Relaxed structures: P63/mmc Mg(0001) on P6/mmm MgB2(10-11)

14 cells of Mg(0001) on 9 of MgB2(10-11), with [10-10] along [14-5-6]; the film is strained by +2.9% and −1.7% in the plane and −0.2% along its normal. The learned potential PET-MAD placed the film on the substrate, for up to three pairs of terminations. DFT then relaxed up to 6 Å on each side of the interface, with the rest of the substrate held and the rest of the film rigid, and the same atoms of each slab alone.

The interface (B108Mg124), relaxed in r2SCAN+rVV10:
232
Lattice="-6.135 8.7744 0 -10.7363 -4.3872 0 0 0 38.4" pbc="T T F"
B -10.735 -1.58 7.529
B -7.668 -1.58 7.529
B -4.6 -1.579 7.529
B -15.336 2.808 7.529
B -12.269 2.808 7.529
B -9.201 2.808 7.529
B -6.134 2.808 7.529
B -3.066 2.808 7.529
B -7.667 7.195 7.529
Mg -9.207 -3.567 7.659
Mg -13.808 0.82 7.659
Mg -10.74 0.82 7.659
Mg -7.673 0.82 7.659
Mg -4.605 0.82 7.659
Mg -1.538 0.82 7.659
Mg -12.274 5.207 7.659
Mg -9.207 5.207 7.659
Mg -6.139 5.207 7.659
B -12.27 -1.13 7.869
B -9.202 -1.13 7.869
B -6.135 -1.13 7.869
B -3.067 -1.13 7.869
B -13.803 3.257 7.869
B -10.736 3.257 7.869
B -7.668 3.257 7.869
B -4.601 3.257 7.869
B -6.135 7.644 7.869
B -12.27 -0.052 9.442
B -9.202 -0.052 9.442
B -6.135 -0.052 9.442
B -3.067 -0.052 9.442
B -13.803 4.335 9.442
B -10.736 4.335 9.442
B -7.668 4.335 9.442
B -4.601 4.335 9.442
B -6.135 8.723 9.442
Mg -10.738 -2.028 9.882
Mg -7.671 -2.028 9.882
Mg -15.339 2.359 9.882
Mg -12.272 2.359 9.882
Mg -9.204 2.359 9.882
Mg -6.137 2.359 9.882
Mg -3.069 2.359 9.882
Mg -10.738 6.746 9.882
Mg -7.671 6.746 9.882
B -13.804 0.418 10.124
B -10.736 0.418 10.124
B -7.669 0.418 10.124
B -4.601 0.418 10.124
B -1.534 0.418 10.124
B -15.338 4.805 10.124
B -12.27 4.805 10.124
B -9.203 4.805 10.124
B -6.135 4.805 10.124
B -9.202 -2.906 11.554
B -13.803 1.482 11.554
B -10.736 1.482 11.554
B -7.668 1.482 11.554
B -4.601 1.482 11.554
B -1.533 1.482 11.554
B -12.27 5.869 11.554
B -9.202 5.869 11.554
B -6.135 5.869 11.554
Mg -12.272 -0.434 11.92
Mg -9.204 -0.434 11.92
Mg -6.137 -0.434 11.92
Mg -3.07 -0.434 11.92
Mg -13.806 3.953 11.92
Mg -10.738 3.953 11.92
Mg -7.671 3.953 11.92
Mg -4.603 3.953 11.92
Mg -6.137 8.34 11.92
B -10.736 -2.364 12.248
B -7.669 -2.364 12.248
B -12.27 2.023 12.248
B -9.202 2.023 12.248
B -6.135 2.023 12.248
B -3.067 2.023 12.248
B -10.736 6.41 12.248
B -7.669 6.41 12.248
B -4.601 6.41 12.248
B -10.736 -1.292 13.657
B -7.669 -1.292 13.657
B -4.601 -1.292 13.657
B -15.338 3.095 13.657
B -12.27 3.095 13.657
B -9.202 3.095 13.657
B -6.135 3.095 13.657
B -3.067 3.095 13.657
B -7.669 7.483 13.657
Mg -9.199 -3.221 14.014
Mg -13.807 1.172 14.02
Mg -10.737 1.174 14.015
Mg -7.665 1.176 14.016
Mg -4.599 1.17 14.02
Mg -1.534 1.167 14.011
Mg -12.268 5.551 14.024
Mg -9.204 5.552 14.024
Mg -6.137 5.554 14.023
B -12.273 -0.751 14.378
B -6.128 -0.752 14.379
B -3.067 -0.757 14.381
B -9.199 -0.748 14.371
B -13.8 3.628 14.386
B -10.738 3.629 14.391
B -7.67 3.634 14.389
B -4.605 3.635 14.383
B -6.13 8.015 14.378
B -10.729 -4.081 15.793
B -12.281 0.317 15.791
B -9.201 0.328 15.771
B -6.128 0.317 15.795
B -3.061 0.31 15.805
B -13.798 4.688 15.811
B -10.742 4.68 15.826
B -7.68 4.691 15.815
B -4.611 4.697 15.802
Mg -10.736 -1.621 16.08
Mg -7.657 -1.622 16.083
Mg -4.595 -1.624 16.12
Mg -15.332 2.761 16.123
Mg -12.27 2.753 16.145
Mg -9.206 2.76 16.144
Mg -6.141 2.76 16.132
Mg -3.074 2.763 16.097
Mg -7.671 7.153 16.105
B -9.19 -3.57 16.485
B -13.813 0.831 16.501
B -10.743 0.838 16.479
B -7.65 0.841 16.485
B -4.583 0.825 16.505
B -1.52 0.817 16.474
B -12.266 5.199 16.517
B -9.213 5.201 16.516
B -6.141 5.208 16.505
B -9.196 -2.462 17.948
B -1.504 1.914 17.938
B -6.14 -2.474 17.98
B -13.826 1.878 18.014
B -10.744 1.863 18.002
B -7.651 1.883 18.014
B -4.579 1.9 18.015
B -9.221 6.303 17.964
B -6.153 6.306 17.974
Mg -9.192 -0.024 18.082
Mg -12.323 -0.096 18.175
Mg -6.114 -0.048 18.172
Mg -13.779 4.329 18.242
Mg -7.707 4.34 18.248
Mg -16.848 4.38 18.205
Mg -4.657 4.35 18.199
Mg -3.03 -0.037 18.252
Mg -10.743 4.327 18.303
B -10.716 -1.981 18.511
B -7.684 -2.009 18.503
B -3.023 2.347 18.525
B -7.685 6.773 18.511
B -15.355 2.38 18.598
B -10.75 6.795 18.608
B -12.28 2.266 18.678
B -9.204 2.288 18.66
B -6.114 2.347 18.657
Mg -10.832 1.043 20.333
Mg -6.319 -2.419 20.409
Mg -9.217 -1.557 20.434
Mg -7.566 1.137 20.423
Mg -1.312 1.765 20.377
Mg -9.168 6.306 20.371
Mg -6.326 6.812 20.423
Mg -14.088 1.312 20.458
Mg -4.099 2.623 20.546
Mg -4.663 -0.153 20.87
Mg -9.265 3.428 20.92
Mg -12.19 3.517 20.933
Mg -6.479 3.917 20.897
Mg -15.05 4.364 20.907
Mg -1.983 -0.126 22.874
Mg -12.804 -1.264 23.141
Mg -7.275 -0.674 23.09
Mg -10.077 -2.641 23.198
Mg -10.111 0.56 23.204
Mg -7.826 5.523 23.152
Mg -10.666 6.761 23.243
Mg -4.754 1.308 23.349
Mg -13.039 1.835 23.297
Mg -7.6 2.426 23.321
Mg -4.843 4.394 23.268
Mg -13.338 5.001 23.297
Mg -5.238 7.399 23.363
Mg -10.506 3.687 23.469
Mg -11.799 -2.846 25.839
Mg -6.322 -2.219 25.839
Mg -9.17 -0.966 25.839
Mg -3.692 -0.339 25.839
Mg -12.018 0.288 25.839
Mg -6.541 0.915 25.839
Mg -14.867 1.541 25.839
Mg -9.389 2.168 25.839
Mg -3.911 2.795 25.839
Mg -12.238 3.422 25.839
Mg -6.76 4.048 25.839
Mg -15.086 4.675 25.839
Mg -9.608 5.302 25.839
Mg -6.979 7.182 25.839
Mg -9.998 -2.58 28.427
Mg -12.846 -1.326 28.427
Mg -7.369 -0.699 28.427
Mg -1.891 -0.073 28.427
Mg -10.217 0.554 28.427
Mg -4.739 1.181 28.427
Mg -13.066 1.807 28.427
Mg -7.588 2.434 28.427
Mg -15.914 3.061 28.427
Mg -10.436 3.688 28.427
Mg -4.958 4.314 28.427
Mg -13.285 4.941 28.427
Mg -7.807 5.568 28.427
Mg -10.655 6.821 28.427
Mg -11.797 -2.847 31.034
Mg -6.319 -2.221 31.034
Mg -9.168 -0.967 31.034
Mg -3.69 -0.34 31.034
Mg -12.016 0.286 31.034
Mg -6.538 0.913 31.034
Mg -14.864 1.54 31.034
Mg -9.387 2.166 31.034
Mg -3.909 2.793 31.034
Mg -12.235 3.42 31.034
Mg -6.758 4.047 31.034
Mg -15.084 4.673 31.034
Mg -9.606 5.3 31.034
Mg -6.977 7.18 31.034

The strained slab of P63/mmc Mg(0001) alone (Mg70), relaxed in r2SCAN+rVV10:
70
Lattice="-6.135 8.7744 0 -10.7363 -4.3872 0 0 0 24" pbc="T T F"
Mg -11.811 -2.838 6.81
Mg -6.339 -2.216 6.809
Mg -9.183 -0.962 6.808
Mg -3.709 -0.329 6.811
Mg -12.033 0.289 6.81
Mg -6.559 0.918 6.811
Mg -9.402 2.175 6.805
Mg -3.926 2.802 6.811
Mg -12.252 3.424 6.813
Mg -6.777 4.052 6.814
Mg -15.099 4.68 6.818
Mg -9.627 5.31 6.812
Mg -4.147 5.931 6.811
Mg -6.993 7.188 6.807
Mg -10.031 -2.549 9.418
Mg -12.88 -1.296 9.418
Mg -7.402 -0.67 9.417
Mg -1.925 -0.043 9.416
Mg -10.248 0.585 9.413
Mg -4.773 1.212 9.419
Mg -13.098 1.837 9.418
Mg -7.621 2.465 9.417
Mg -15.947 3.091 9.418
Mg -10.471 3.717 9.419
Mg -4.992 4.345 9.417
Mg -13.317 4.971 9.418
Mg -7.841 5.598 9.416
Mg -10.69 6.853 9.416
Mg -6.343 -2.21 12
Mg -9.192 -0.957 12
Mg -3.714 -0.33 12
Mg -12.04 0.297 12
Mg -6.562 0.924 12
Mg -1.085 1.55 12
Mg -9.411 2.177 12
Mg -3.933 2.804 12
Mg -12.259 3.431 12
Mg -6.781 4.057 12
Mg -15.107 4.684 12
Mg -9.63 5.311 12
Mg -4.152 5.938 12
Mg -7 7.191 12
Mg -10.02 -2.571 14.588
Mg -12.868 -1.317 14.588
Mg -7.39 -0.69 14.588
Mg -1.913 -0.064 14.588
Mg -10.239 0.563 14.588
Mg -4.761 1.19 14.588
Mg -13.087 1.816 14.588
Mg -7.609 2.443 14.588
Mg -15.935 3.07 14.588
Mg -10.458 3.697 14.588
Mg -4.98 4.323 14.588
Mg -13.306 4.95 14.588
Mg -7.828 5.577 14.588
Mg -10.677 6.83 14.588
Mg -6.341 -2.212 17.195
Mg -9.189 -0.958 17.195
Mg -3.712 -0.331 17.195
Mg -12.038 0.295 17.195
Mg -6.56 0.922 17.195
Mg -1.082 1.549 17.195
Mg -9.408 2.175 17.195
Mg -3.931 2.802 17.195
Mg -12.257 3.429 17.195
Mg -6.779 4.056 17.195
Mg -15.105 4.682 17.195
Mg -9.627 5.309 17.195
Mg -4.15 5.936 17.195
Mg -6.998 7.189 17.195
